Relaxed structures from a DFT study of Cu substituting for Co at the Σ11 (113)[1-10] symmetric tilt grain boundary in fluorite CoSi2

They can include metastable forms and reference structures, such as a clean host or a free molecule. Learned potentials proposed many of the starting structures, and made any amorphous part.

A bicrystal and its third vector (Co59CuSi120), relaxed in r2SCAN:
180
Lattice="9.3966 6.233 0.0016 -5.638 6.233 0.0032 -0.0026 0.01 24.1757" pbc="T T T"
Si -1.751 3.026 0.036
Si 1.756 2.995 0.04
Si 3.635 9.228 0.039
Si 0.129 9.259 0.04
Si -3.771 4.721 1.104
Si 3.746 4.718 1.106
Si 0.015 4.781 1.133
Si 1.893 11.015 1.137
Si -1.887 6.442 1.386
Si 5.63 6.441 1.385
Si 0.01 0.152 1.487
Si 1.891 6.384 1.494
Co -1.87 4.109 2.031
Co 5.646 4.108 2.034
Co 1.873 4.043 2.057
Co 3.751 10.277 2.053
Si 1.883 1.765 2.297
Si -0.001 8.03 2.29
Si 3.763 7.999 2.292
Si 7.515 8.03 2.289
Si -0.01 3.49 3.291
Si 3.771 3.488 3.279
Si 1.871 9.722 3.293
Si 5.649 9.718 3.273
Co -0.004 1.21 3.482
Co -1.87 7.439 3.458
Co 1.878 7.446 3.485
Co 5.642 7.438 3.456
Si 1.877 5.193 4.05
Si 3.755 11.426 4.047
Si -1.878 5.199 4.054
Si 5.636 5.198 4.057
Si -3.75 6.878 4.727
Si 3.765 6.878 4.729
Si 7.511 6.891 4.748
Si -0.001 6.89 4.751
Co -3.76 4.623 5.243
Co 0 4.635 5.263
Co 3.756 4.627 5.257
Co 1.877 10.866 5.261
Si -0.009 2.33 5.55
Si 5.636 8.553 5.549
Si -1.873 8.555 5.552
Si 1.875 8.562 5.557
Si -1.883 4.063 6.44
Si 1.879 4.054 6.444
Si 5.638 4.059 6.443
Si 3.758 10.287 6.432
Co 1.876 1.746 6.723
Co 3.754 7.976 6.738
Co 0.003 7.993 6.775
Co 7.514 8.002 6.767
Si -3.776 5.739 7.233
Si 7.523 5.744 7.242
Si 0.004 5.736 7.253
Si 3.748 5.733 7.253
Si 0 1.197 7.945
Si -1.884 7.426 7.946
Si 1.884 7.426 7.967
Si 5.631 7.43 7.96
Co -1.902 5.199 8.498
Co 1.878 5.159 8.547
Co 5.644 5.195 8.501
Co 3.756 11.42 8.507
Si 1.888 2.848 8.676
Si -1.899 2.904 8.736
Si 0.004 9.133 8.742
Si 3.763 9.104 8.677
Si -0.081 4.631 9.646
Si -3.689 4.611 9.694
Si 3.835 4.596 9.668
Si 1.809 10.867 9.68
Co 0.016 2.357 9.991
Co -1.888 8.516 9.997
Co 5.601 8.534 10.018
Co 1.913 8.591 10.015
Si -0.034 0.075 10.488
Si 1.864 6.328 10.477
Si -1.871 6.157 10.604
Si 5.64 6.156 10.602
Co 3.756 10.274 10.778
Si 1.882 1.549 10.933
Cu 1.865 4.046 10.986
Si 3.761 7.792 10.968
Si 0.011 7.94 10.957
Si 7.506 7.947 10.95
Co 0.02 5.679 12.033
Co 7.589 5.695 12.022
Si 3.841 3.202 12.126
Si -0.105 3.25 12.131
Co -3.833 5.638 12.052
Co 3.737 5.578 12.072
Si 2.019 9.507 12.133
Si 5.492 9.481 12.126
Si 1.859 1.546 13.199
Si 3.747 7.708 13.226
Si 0.006 7.769 13.209
Si 7.519 7.779 13.203
Si -1.899 6.072 13.488
Si 5.648 6.057 13.494
Si 1.871 6.098 13.575
Si 3.753 12.361 13.581
Co -1.888 8.392 14.14
Co 1.883 8.447 14.138
Co 5.626 8.403 14.122
Co -0.006 2.226 14.152
Si -3.762 4.478 14.376
Si -0.009 4.508 14.383
Si 3.752 4.466 14.38
Si 1.874 10.731 14.391
Si -1.902 2.783 15.376
Si 1.883 2.778 15.382
Si -0.008 9.01 15.378
Si 3.762 9.012 15.38
Co -1.891 5.063 15.549
Co 1.877 5.055 15.576
Co 5.629 5.056 15.552
Co 3.757 11.291 15.572
Si -0.003 1.075 16.142
Si 1.878 7.307 16.142
Si 5.631 7.3 16.143
Si -1.883 7.3 16.156
Si -3.762 5.611 16.841
Si -0.011 5.621 16.818
Si 3.758 5.61 16.84
Si 7.507 5.621 16.82
Co -0.002 7.872 17.349
Co 3.756 7.867 17.35
Co 7.51 7.871 17.344
Co 1.876 1.634 17.353
Si -1.889 3.945 17.643
Si 1.881 3.938 17.648
Si 5.63 3.944 17.645
Si 3.761 10.172 17.647
Si -0.007 2.214 18.522
Si -1.882 8.441 18.539
Si 1.875 8.446 18.529
Si 5.634 8.44 18.536
Co -0.004 4.522 18.821
Co 1.877 10.755 18.825
Co -3.761 4.505 18.861
Co 3.756 4.505 18.862
Si -3.769 6.761 19.347
Si 0.006 6.764 19.343
Si 3.75 6.761 19.342
Si 7.521 6.764 19.339
Si -1.876 5.075 20.049
Si 1.87 5.075 20.047
Si 5.641 5.075 20.05
Si 3.75 11.308 20.047
Co -0.004 1.09 20.598
Co -1.88 7.311 20.601
Co 1.877 7.323 20.603
Co 5.637 7.311 20.598
Si -0.01 3.405 20.767
Si 3.762 3.368 20.834
Si 1.87 9.639 20.772
Si 5.641 9.601 20.834
Si 1.947 1.643 21.772
Si -0.081 7.897 21.794
Si 3.826 7.876 21.772
Si 7.435 7.898 21.792
Co 1.846 3.925 22.091
Co -1.856 3.978 22.104
Co 5.661 3.977 22.105
Co 3.725 10.159 22.091
Si 1.901 6.205 22.579
Si 3.779 12.438 22.578
Si -1.893 6.346 22.703
Si 5.623 6.346 22.7
Co -0.006 2.246 22.864
Co 1.874 8.479 22.87
Si -3.768 4.545 23.047
Si 3.749 4.544 23.049
Si -0.003 4.713 23.044
Si 1.876 10.946 23.049
Co -3.837 6.845 24.105
Co 3.682 6.844 24.104
Co 0.057 6.904 24.154
Co 7.573 6.905 24.15

A bicrystal and its third vector (Co29CuSi60), relaxed in r2SCAN:
90
Lattice="7.5173 0 -0.0008 1.8793 6.233 0.0062 -0.0027 0.025 24.1929" pbc="T T T"
Si 1.756 2.986 0.04
Si 5.767 3.017 0.039
Si 3.745 4.712 1.107
Si 7.53 4.773 1.136
Si 3.75 0.2 1.385
Si 7.527 0.143 1.49
Co 5.645 4.1 2.035
Co 1.871 4.036 2.055
Si 1.883 1.758 2.297
Si 5.636 1.789 2.29
Si 3.768 3.479 3.278
Si 7.508 3.483 3.293
Co 3.764 1.198 3.454
Co 7.514 1.205 3.481
Si 1.877 5.187 4.049
Si 5.638 5.192 4.06
Si 1.886 0.639 4.729
Si 5.635 0.651 4.749
Co 3.755 4.617 5.253
Co 7.519 4.627 5.262
Si 3.762 2.313 5.55
Si 7.514 2.322 5.552
Si 1.879 4.049 6.445
Si 5.638 4.054 6.441
Co 1.875 1.736 6.735
Co 5.644 1.759 6.771
Si 3.746 5.728 7.244
Si 7.527 5.733 7.247
Si 3.758 1.191 7.948
Si 7.521 1.192 7.962
Co 5.631 5.196 8.497
Co 1.882 5.164 8.552
Si 1.891 2.849 8.677
Si 5.635 2.899 8.734
Si 7.443 4.639 9.647
Si 3.833 4.6 9.665
Co 3.747 2.291 10.002
Co 7.542 2.372 10.011
Si 7.495 0.105 10.478
Si 5.645 6.158 10.6
Si 1.89 1.55 10.954
Si 5.639 1.7 10.954
Cu 1.868 4.057 10.982
Si 3.832 3.229 12.134
Si 7.427 3.272 12.143
Co 3.726 5.621 12.074
Co 7.542 5.717 12.051
Si 1.867 1.558 13.214
Si 5.639 1.555 13.225
Si 5.625 6.092 13.522
Si 1.883 6.131 13.59
Co 3.753 2.192 14.148
Co 7.513 2.236 14.157
Si 3.753 4.496 14.392
Si 7.513 4.524 14.402
Si 1.881 2.8 15.395
Si 5.625 2.8 15.399
Co 1.879 5.078 15.586
Co 5.628 5.08 15.569
Si 3.754 1.089 16.165
Si 7.515 1.095 16.158
Si 7.508 5.641 16.837
Si 3.756 5.631 16.858
Co 1.875 1.655 17.364
Co 5.633 1.657 17.363
Si 1.881 3.959 17.664
Si 5.629 3.964 17.663
Si 7.511 2.235 18.541
Si 3.754 2.23 18.551
Co 7.513 4.543 18.84
Co 3.755 4.528 18.88
Si 1.869 0.551 19.357
Si 5.641 0.552 19.357
Si 1.869 5.096 20.064
Si 5.64 5.097 20.067
Co 3.755 1.1 20.615
Co 7.513 1.112 20.618
Si 3.76 3.39 20.85
Si 7.507 3.427 20.786
Si 1.946 1.662 21.792
Si 5.554 1.685 21.808
Co 1.844 3.946 22.109
Co 5.66 3.998 22.123
Si 1.898 6.226 22.595
Si 3.743 0.134 22.715
Co 7.51 2.268 22.883
Si 3.748 4.564 23.067
Si 7.512 4.733 23.063
Co 1.801 0.632 24.12
Co 5.693 0.691 24.167
